Relaxed crystal structures

CaMnO2 (Fd-3m), relaxed in r2SCAN+U:
{"group": "Fd-3m", "origin": 2, "cell": {"a": 9.234}, "sites": [["Ca", "16c", 0, 0, 0], ["Mn", "16d", 0.5, 0.5, 0.5], ["O", "32e", 0.2543, 0.2543, 0.2543]]}

Li2MnO3 (C2/m), relaxed in r2SCAN+U:
{"group": "C2/m", "cell": {"a": 4.919, "b": 8.507, "c": 5, "beta": 109.42}, "sites": [["Mn", "4g", 0, 0.1671, 0], ["Li", "2b", 0, 0.5, 0], ["Li", "2c", 0, 0, 0.5], ["Li", "4h", 0, 0.6611, 0.5], ["O", "4i", 0.2191, 0, 0.2272], ["O", "8j", 0.2539, 0.3215, 0.2239]]}

Li5Mn3O8 (F222), relaxed in r2SCAN+U:
{"group": "F222", "cell": {"a": 5.734, "b": 11.492, "c": 8.132}, "sites": [["Mn", "4a", 0, 0, 0], ["Mn", "8i", 0.25, 0.1252, 0.25], ["Li", "4b", 0, 0, 0.5], ["Li", "8f", 0, 0.2513, 0], ["Li", "8i", 0.25, 0.6364, 0.25], ["O", "8g", 0, 0, 0.2346], ["O", "16k", 0.2372, 0.116, 0.0167], ["O", "8j", 0.0176, 0.25, 0.25]]}

Na5Mn3O8 (C2), relaxed in r2SCAN+U:
{"group": "C2", "cell": {"a": 6.238, "b": 8.69, "c": 6.762, "beta": 116.28}, "sites": [["Mn", "2a", 0, 0, 0], ["Mn", "4c", 0.3706, 0.2498, 0.2478], ["Na", "2a", 0, 0.4984, 0], ["Na", "4c", 0.2559, 0.0017, 0.5153], ["Na", "4c", 0.8796, 0.2511, 0.2666], ["O", "2a", 0, 0.2244, 0], ["O", "2a", 0, 0.7754, 0], ["O", "4c", 0.3306, 0.0304, 0.2202], ["O", "4c", 0.1119, 0.9712, 0.7782], ["O", "4c", 0.2891, 0.2518, 0.488]]}

Na3Mn2O5 (P-1), relaxed in r2SCAN+U:
{"group": "P-1", "cell": {"a": 5.473, "b": 5.98, "c": 7.263, "alpha": 102.03, "beta": 70.88, "gamma": 106.03}, "sites": [["Mn", "2i", 0.72, 0.9617, 0.1249], ["Mn", "2i", 0.4986, 0.7482, 0.4999], ["Na", "2i", 0.281, 0.5503, 0.9128], ["Na", "2i", 0.1211, 0.3541, 0.2962], ["Na", "2i", 0.8994, 0.15, 0.6958], ["O", "2i", 0.2553, 0.4573, 0.573], ["O", "2i", 0.0024, 0.2096, 0.0016], ["O", "2i", 0.7522, 0.044, 0.4194], ["O", "2i", 0.5377, 0.8467, 0.7612], ["O", "2i", 0.461, 0.6953, 0.2348]]}

Na5Mn4O10 (P1), relaxed in r2SCAN+U:
{"group": "P1", "cell": {"a": 5.336, "b": 5.985, "c": 6.925, "alpha": 106.04, "beta": 80.9, "gamma": 75.35}, "sites": [["Mn", "1a", 0, 0, 0], ["Mn", "1a", 0.0036, 0.5062, 0.0102], ["Mn", "1a", 0.2129, 0.1003, 0.6061], ["Mn", "1a", 0.8086, 0.9102, 0.4199], ["Na", "1a", 0.4056, 0.1944, 0.1954], ["Na", "1a", 0.5931, 0.3175, 0.819], ["Na", "1a", 0.4226, 0.7, 0.1941], ["Na", "1a", 0.7862, 0.4346, 0.4532], ["Na", "1a", 0.2309, 0.5932, 0.5894], ["O", "1a", 0.0859, 0.058, 0.3571], ["O", "1a", 0.9379, 0.9584, 0.6709], ["O", "1a", 0.2465, 0.1682, 0.9012], ["O", "1a", 0.7651, 0.8471, 0.1276], ["O", "1a", 0.509, 0.2083, 0.5098], ["O", "1a", 0.5121, 0.8063, 0.5059], ["O", "1a", 0.7634, 0.3298, 0.0966], ["O", "1a", 0.2371, 0.6763, 0.9274], ["O", "1a", 0.962, 0.419, 0.7356], ["O", "1a", 0.0608, 0.5866, 0.2872]]}

CaMnO2 (I41/amd), relaxed in r2SCAN+U:
{"group": "I4_1/amd", "origin": 1, "cell": {"a": 4.67, "c": 9.045}, "sites": [["Mn", "4a", 0, 0, 0], ["Ca", "4b", 0, 0, 0.5], ["O", "8e", 0, 0, 0.239]]}

Ag5Mn4O10 (P1), relaxed in r2SCAN+U:
{"group": "P1", "cell": {"a": 5.317, "b": 6.482, "c": 7.137, "alpha": 106.12, "beta": 80.77, "gamma": 79.28}, "sites": [["Mn", "1a", 0, 0, 0], ["Mn", "1a", 0.0012, 0.5057, 0.0131], ["Mn", "1a", 0.2146, 0.0817, 0.6122], ["Mn", "1a", 0.7998, 0.9326, 0.4181], ["Ag", "1a", 0.3794, 0.2543, 0.2245], ["Ag", "1a", 0.5786, 0.3112, 0.8592], ["Ag", "1a", 0.4108, 0.7306, 0.173], ["Ag", "1a", 0.7823, 0.4559, 0.4735], ["Ag", "1a", 0.2356, 0.5895, 0.5922], ["O", "1a", 0.0751, 0.0794, 0.3733], ["O", "1a", 0.9344, 0.9448, 0.6588], ["O", "1a", 0.2803, 0.0836, 0.8646], ["O", "1a", 0.7299, 0.919, 0.1568], ["O", "1a", 0.5184, 0.1956, 0.5387], ["O", "1a", 0.496, 0.8075, 0.4732], ["O", "1a", 0.8161, 0.3088, 0.0994], ["O", "1a", 0.2034, 0.6989, 0.9335], ["O", "1a", 1.0011, 0.3778, 0.7377], ["O", "1a", 0.0291, 0.636, 0.2842]]}
